Relaxed crystal structures

BaTe2O6 (Cmcm), relaxed in PBEsol:
{"group": "Cmcm", "cell": {"a": 5.586, "b": 12.779, "c": 7.387}, "sites": [["Ba", "4c", 0, 0.278, 0.25], ["Te", "4a", 0, 0, 0], ["Te", "4c", 0, 0.5851, 0.25], ["O", "4c", 0, 0.729, 0.25], ["O", "4c", 0, 0.9511, 0.25], ["O", "16h", 0.2372, 0.1071, 0.0444]]}

ZrTi2O6 (C2/m), relaxed in r2SCAN:
{"group": "C2/m", "cell": {"a": 9.833, "b": 3.647, "c": 6.642, "beta": 119.32}, "sites": [["Zr", "2a", 0, 0, 0], ["Ti", "4i", 0.1784, 0, 0.6222], ["O", "4i", 0.0229, 0, 0.7033], ["O", "4i", 0.2745, 0, 0.3952], ["O", "4i", 0.358, 0, 0.91]]}
